Relaxed point defects in Ag2TeO3 (P21/c)

Each is one defect in a periodic cell, named by the atoms that it adds and removes. Nearby atoms may have rearranged, and its site needn't be the most stable one. Unless it was free, the lattice is the bulk crystal's, which may come from another functional.

Te in place of one O atom (Ag32O47Te17, charge +1, atomic moments summing to 0.9 μB), loosely relaxed in r2SCAN:
96
Lattice="-9.5268 0 -6.9647 10.1233 0 -7.3198 0.2983 -10.4636 -7.1422" pbc="T T T"
Ag -0.398 -7.85 -18.647
Ag 1.928 -9.745 -17.144
O -1.037 -6.271 -17.055
Te 2.016 -6.325 -16.988
Ag -2.792 -9.499 -16.901
O 4.325 -10.16 -16.599
O -0.443 -10.115 -16.497
O -5.164 -10.376 -16.395
O 1.773 -7.735 -15.736
O 2.092 -4.943 -15.704
O -2.96 -7.584 -15.568
Ag 4.545 -7.803 -15.265
Ag -0.511 -7.77 -15.138
Ag -0.534 -4.451 -15.016
O 3.697 -9.228 -13.684
Te 1.816 -9.236 -13.607
Ag 6.681 -6.055 -13.642
Ag 1.647 -5.712 -13.548
Ag 1.663 -2.639 -13.472
Te 6.675 -9.477 -13.372
Te -3.092 -9.365 -13.351
O -1.199 -9.293 -13.398
O 8.557 -9.34 -13.448
Ag -3.131 -5.942 -13.44
O -6.109 -9.361 -13.325
Te -7.98 -9.52 -13.231
O -5.512 -5.558 -12.904
O -0.721 -5.495 -12.921
O 4.058 -5.522 -12.942
O 4.378 -2.732 -12.853
O -0.642 -2.696 -12.803
O 1.711 -7.789 -12.399
O 6.428 -7.94 -12.29
O -3.237 -7.956 -12.104
O 1.777 -0.437 -12.128
O -8.222 -8.123 -11.965
Ag 4.132 -7.664 -11.811
O 7.117 -4.171 -11.652
Ag -5.561 -7.91 -11.567
Ag -0.591 -7.787 -11.619
Te 4.112 -4.154 -11.642
Te -0.797 -4.144 -11.595
Ag 4.233 -0.73 -11.574
Te -5.655 -4.306 -11.509
O -2.682 -4.062 -11.492
O 2.234 -3.953 -11.531
Ag -0.673 -0.737 -11.457
Ag 6.461 -2.586 -10.028
Ag 1.534 -2.399 -9.993
Ag -3.446 -9.781 -9.902
O -1.3 -6.373 -9.882
Te 6.607 -6.174 -9.877
Ag 1.299 -9.347 -9.77
O -6.236 -6.547 -9.821
Te -3.181 -6.326 -9.772
Ag -3.301 -2.692 -9.686
O 3.475 -6.197 -9.586
Te 1.586 -6.043 -9.609
Ag -8.192 -2.854 -9.501
O -1.075 -10.2 -9.438
O 9.071 -2.527 -9.382
O 4.188 -2.496 -9.29
O -0.737 -2.452 -9.224
Ag 3.995 -8.279 -9.042
O -5.571 -2.653 -8.941
O -3.295 -7.793 -8.576
O 6.602 -4.796 -8.601
O 1.274 -7.549 -8.491
O -3.274 -5.009 -8.413
O 1.463 -4.787 -8.226
Te 8.836 -1.035 -8.245
O 2.084 -1.157 -8.051
O 6.965 -1.229 -8.084
Te 3.97 -1.026 -8.117
O -2.776 -1.064 -7.982
Te -0.89 -0.99 -8.027
Ag -0.971 -4.391 -7.88
Ag 4.121 -4.394 -7.939
Ag -0.949 -7.812 -7.82
O -7.648 -1.188 -7.81
Te -5.761 -1.145 -7.823
Ag -5.618 -4.668 -7.732
Ag 1.43 -2.933 -6.542
Ag 6.318 -2.794 -6.512
Ag -3.499 -2.648 -6.268
Ag 1.457 -6.116 -6.22
O -1.037 -5.561 -5.81
O -1.096 -2.768 -5.723
O 4.078 -2.776 -5.665
O -3.502 -0.306 -4.94
O 6.348 -0.255 -4.806
O 1.982 -4.274 -4.513
Te -1.119 -4.223 -4.488
Ag -1.303 -0.832 -4.382
Te 1.441 -0.766 -4.42
Ag 4.193 -0.972 -4.287

Te in place of one Ag atom (Ag31O48Te17, charge +3), loosely relaxed in r2SCAN:
96
Lattice="-9.5268 0 -6.9647 10.1233 0 -7.3198 0.2983 -10.4636 -7.1422" pbc="T T T"
O 2.127 -10.326 -19.269
Ag 1.892 -9.512 -17.196
O -0.948 -6.34 -17.17
Ag -2.891 -9.815 -17.095
Te 1.927 -6.31 -16.897
O 4.303 -10.252 -16.712
O -0.511 -10.245 -16.525
O -5.283 -10.146 -16.346
O -2.82 -7.854 -15.79
O 1.685 -7.774 -15.715
O 1.937 -4.994 -15.553
Ag -0.541 -7.995 -15.111
Ag -5.122 -7.807 -15.103
Ag 4.432 -7.713 -15.129
Ag -0.526 -4.491 -14.972
O 8.678 -9.386 -13.698
Ag 6.617 -5.952 -13.662
Te -7.832 -9.405 -13.578
Te 6.79 -9.431 -13.562
O 3.685 -9.119 -13.522
Ag -3.034 -6.162 -13.51
O -6.01 -9.02 -13.377
Ag 1.693 -5.926 -13.446
Te 1.824 -9.287 -13.29
Te -3.128 -9.461 -13.238
O -1.238 -9.376 -13.17
Ag 1.774 -2.523 -13.232
O 4.207 -5.625 -12.998
O -0.737 -5.462 -12.878
O -6.092 -5.402 -12.906
O 4.18 -2.829 -12.874
O -0.449 -2.664 -12.715
O 6.737 -7.954 -12.38
O -3.391 -7.929 -12.146
O 1.594 -7.875 -12.014
Ag 9.25 -7.845 -11.931
Ag 4.508 -7.998 -11.666
Te 4.15 -4.306 -11.664
O 7.096 -3.997 -11.728
Ag 4.041 -0.93 -11.563
Ag -0.816 -7.731 -11.531
O 2.272 -4.267 -11.458
Te -0.792 -4.126 -11.55
O -2.69 -3.902 -11.549
Ag -0.599 -0.646 -11.518
Te -5.774 -4.113 -11.402
Ag -5.68 -8.095 -11.261
Ag 6.392 -2.488 -10.097
Ag 1.457 -10.245 -9.984
O 3.632 -6.721 -10.034
Te 1.764 -6.646 -9.973
Te 6.717 -6.34 -9.965
Ag 1.643 -2.638 -9.95
Ag -3.286 -2.466 -9.878
Ag -3.44 -9.683 -9.823
Te -3.338 -6.203 -9.791
O -1.444 -6.215 -9.834
O -6.31 -6.5 -9.735
O -1.052 -10.259 -9.393
O 9.066 -2.575 -9.354
Ag -8.361 -2.661 -9.304
O 4.164 -2.579 -9.168
O -0.567 -2.593 -9.103
O -6.047 -2.466 -9.094
O 1.414 -8.173 -8.965
O -3.438 -7.663 -8.594
O 6.676 -5.07 -8.55
O -3.523 -4.847 -8.491
Ag -0.912 -8.016 -8.295
O 2 -5.528 -8.266
Te 8.802 -1.09 -8.193
O 6.92 -1.272 -8.116
O 2.019 -1.143 -8.102
Te 3.901 -1.011 -8.138
Ag 4.465 -4.545 -7.961
O -2.767 -1.291 -7.99
Te -0.863 -1.077 -8.018
Ag -1.201 -4.388 -7.86
Te -5.69 -1.03 -7.923
Ag -5.814 -4.508 -7.762
O -7.567 -0.749 -7.47
Te 1.484 -5.512 -6.429
Ag 6.28 -2.636 -6.406
Ag -3.538 -2.634 -6.247
Ag 1.401 -2.353 -6.099
O 1.294 -7.3 -5.885
O -1.091 -5.452 -5.825
O -0.858 -2.683 -5.603
O 3.839 -2.65 -5.589
O 6.393 -0.321 -5.109
O 1.672 -0.266 -4.949
O -3.671 -0.297 -4.759
Te -1.142 -4.152 -4.43
Ag 4.041 -0.598 -4.394
Ag -1.157 -0.798 -4.31
O 1.913 -4.056 -4.13

Te in place of one Ag atom (Ag31O48Te17, charge +2, atomic moments summing to 0.8 μB), loosely relaxed in r2SCAN:
96
Lattice="-9.5268 0 -6.9647 10.1233 0 -7.3198 0.2983 -10.4636 -7.1422" pbc="T T T"
O 2.067 -10.293 -19.215
Ag 1.834 -9.524 -17.111
O -0.966 -6.354 -17.143
Ag -2.969 -9.776 -17.028
Te 2.032 -6.304 -16.907
O 4.249 -10.16 -16.651
O -0.577 -10.192 -16.476
O -5.397 -10.062 -16.346
O -2.879 -7.791 -15.739
O 1.709 -7.712 -15.669
O 2.033 -4.938 -15.617
Ag -0.533 -7.921 -15.106
Ag 4.437 -7.766 -15.032
Ag -5.181 -7.664 -15.017
Ag -0.419 -4.529 -15.027
O 8.624 -9.357 -13.565
Ag 6.527 -6.009 -13.599
Te 6.738 -9.481 -13.475
Te -7.929 -9.338 -13.511
O 3.723 -9.264 -13.472
Ag 1.738 -5.988 -13.492
Te 1.842 -9.423 -13.373
O -6.077 -9.047 -13.358
Ag -3.029 -6.028 -13.45
Te -3.111 -9.416 -13.271
O -1.222 -9.372 -13.24
Ag 1.785 -2.461 -13.246
O 4.155 -5.572 -13.004
O -0.67 -5.443 -12.905
O 4.201 -2.768 -12.822
O -0.434 -2.638 -12.69
O 6.546 -8.016 -12.3
O 1.607 -7.993 -12.15
O -3.343 -7.894 -12.168
Ag 9.185 -7.811 -11.878
O 7.123 -3.92 -11.7
Ag 4.317 -7.957 -11.555
Ag -0.742 -7.749 -11.588
Te 4.113 -4.268 -11.647
Te -0.742 -4.124 -11.556
Ag 4.053 -0.78 -11.578
O 2.236 -4.184 -11.476
O -2.63 -3.934 -11.541
Te -5.422 -4.169 -11.408
Ag -0.624 -0.649 -11.45
Ag -5.638 -8.078 -11.295
O -7.317 -4.287 -11.252
Ag 6.447 -2.456 -10.108
Ag 1.539 -10.108 -10.031
Te 1.629 -6.56 -9.973
O 3.506 -6.513 -9.941
Te 6.697 -6.291 -9.926
Ag 1.601 -2.654 -9.862
Ag -3.407 -9.75 -9.834
O -1.41 -6.359 -9.812
O -6.217 -6.588 -9.662
Te -3.296 -6.33 -9.745
Ag -3.524 -2.648 -9.746
Ag -8.186 -2.661 -9.52
O -0.975 -10.274 -9.427
O 9.258 -2.579 -9.386
O 4.135 -2.497 -9.307
O -0.649 -2.536 -9.198
O -5.979 -2.362 -8.961
O 1.396 -8.083 -8.917
O -3.427 -7.789 -8.553
O 6.731 -4.999 -8.541
O 1.326 -5.373 -8.425
O -3.462 -4.97 -8.442
Ag -0.919 -8.061 -8.168
O 7.022 -1.336 -8.17
Te 8.898 -1.113 -8.241
Te 3.938 -1.001 -8.151
Ag 4.476 -4.374 -8.023
O -2.825 -1.279 -7.991
O 2.066 -1.176 -8.007
Te -0.927 -1.086 -8.026
Ag -1.146 -4.408 -7.95
Ag -5.747 -4.429 -7.772
Te -5.766 -0.867 -7.832
O -7.65 -0.722 -7.454
O 3.423 -5.811 -6.609
Te 1.587 -5.577 -6.464
Ag 6.36 -2.611 -6.408
Ag -3.589 -2.614 -6.242
Ag 1.538 -2.513 -6.029
O -1.241 -5.462 -5.888
O 1.231 -7.365 -5.804
O 4.008 -2.726 -5.669
O -0.787 -2.705 -5.648
O 1.591 -0.366 -4.969
O 6.36 -0.368 -5.019
O -3.639 -0.261 -4.793
Te -1.131 -4.182 -4.505
Ag -1.112 -0.814 -4.353
Ag 3.993 -0.705 -4.342
